Relaxed structures from a DFT study of the aqueous cleavage of the Si-N bond of Si(OH)3-N(SiH3)2 (a cluster model of silicon nitride) by H3PO4 with H3O⁺; 3 further explicit waters, its parts already together

They can include metastable forms and fragments. Learned potentials proposed many of the starting structures.

The reactants' complex (21 H, 1 N, 11 O, 1 P and 3 Si atoms, charge +1, singlet), relaxed in B3LYP-D4 in a continuum of water:
37
pbc="F F F"
O -0.557 -1.159 0.464
Si -0.352 -0.74 -1.118
O 1.12 -1.418 -1.428
O -0.38 0.878 -1.305
N -1.576 -1.331 -2.155
Si -1.852 -3.051 -2.342
Si -2.643 -0.226 -3.001
O 1.008 1.312 3.038
P 0.475 2.372 2.138
O -1.079 2.469 2.051
O 0.93 3.773 2.71
O 0.967 2.258 0.658
O 3.192 -1.013 0.34
O 1.387 -1.055 2.185
O -2.481 0.289 1.667
O 3.373 1.704 0.199
H -1.314 -0.716 0.93
H 1.415 -1.467 -2.35
H 0.072 1.434 -0.632
H -1.644 -3.469 -3.75
H -3.239 -3.403 -1.952
H -0.896 -3.77 -1.468
H -3.593 -1.074 -3.764
H -1.904 0.639 -3.949
H -3.408 0.625 -2.058
H 1.28 -0.1 2.556
H -1.602 1.619 1.891
H 0.693 4.55 2.172
H 3.925 -1.647 0.298
H 3.44 0.719 0.259
H 2.569 -1.244 -0.39
H 0.605 -1.174 1.548
H 2.203 -1.065 1.575
H -2.833 -0.064 2.501
H -3.256 0.444 1.102
H 1.983 2.047 0.502
H 3.972 2.052 0.879

The products' complex (21 H, 1 N, 11 O, 1 P and 3 Si atoms, charge +1, singlet), relaxed in B3LYP-D4 in a continuum of water:
37
pbc="F F F"
O 0.909 2.522 -3.393
Si -0.078 2.351 -2.111
O -0.616 3.783 -1.528
O -1.304 1.391 -2.515
N 0.026 -2.277 1.604
Si 0.529 -3.879 0.874
Si -0.13 -2.155 3.421
O 1.479 -0.046 0.791
P 0.727 1.229 0.629
O 1.317 2.369 1.503
O -0.79 1.148 1.003
O 0.808 1.717 -0.868
O 1.664 -1.532 -1.548
O -0.914 -1.22 -2.247
O 0.378 4.677 0.919
O -2.015 -0.982 0.191
H 2.285 -1.145 -2.183
H -1.111 4.395 -2.094
H -1.181 0.4 -2.503
H 2.002 -3.895 0.907
H -0.029 -3.918 -0.488
H -0.057 -4.911 1.751
H -0.297 -0.722 3.724
H 1.122 -2.715 3.968
H -1.31 -2.962 3.783
H -0.879 -1.967 1.166
H 0.68 -1.512 1.288
H -1.313 0.339 0.671
H 1.718 -0.959 -0.75
H 1.679 3.11 -3.331
H 0.942 3.314 1.322
H -1.175 -1.851 -2.935
H 0.052 -1.383 -2.057
H -0.052 4.498 0.052
H -0.34 4.949 1.513
H -2.983 -1.019 0.224
H -1.743 -1.142 -0.751

An intermediate (21 H, 1 N, 11 O, 1 P and 3 Si atoms, charge +1, singlet), relaxed in B3LYP-D4 in a continuum of water:
37
pbc="F F F"
O -1.658 1.075 0.54
Si -0.135 0.421 0.546
O 0.898 0.614 1.81
O 0.47 -0.268 -0.856
N 0.457 2.26 -0.064
Si 0.779 3.37 1.329
Si -0.636 2.975 -1.315
O 0.756 -2.773 -0.067
P -0.469 -2.662 0.933
O 0.016 -3.232 2.308
O -1.635 -3.482 0.478
O -0.775 -1.162 1.087
O -2.542 -3.149 -1.82
O -1.383 -1.108 -2.708
O 2.302 1.184 -2.152
O 1.415 -1.439 3.614
H -2.374 0.46 0.757
H 1.006 -0.113 2.463
H 1.16 0.21 -1.387
H 2.147 3.146 1.828
H 0.677 4.746 0.781
H -0.264 3.183 2.351
H -1.147 1.909 -2.197
H -1.714 3.706 -0.623
H 0.189 3.923 -2.098
H 0.866 -1.918 -0.568
H 0.599 -2.604 2.84
H 1.366 2.118 -0.534
H -2.294 -3.908 -2.378
H -2.16 -3.316 -0.85
H -2.065 -2.291 -2.205
H -0.712 -0.796 -2.052
H -1.995 -0.363 -2.821
H 3.211 0.855 -2.072
H 2.162 1.321 -3.103
H 2.371 -1.598 3.682
H 1.112 -1.297 4.526
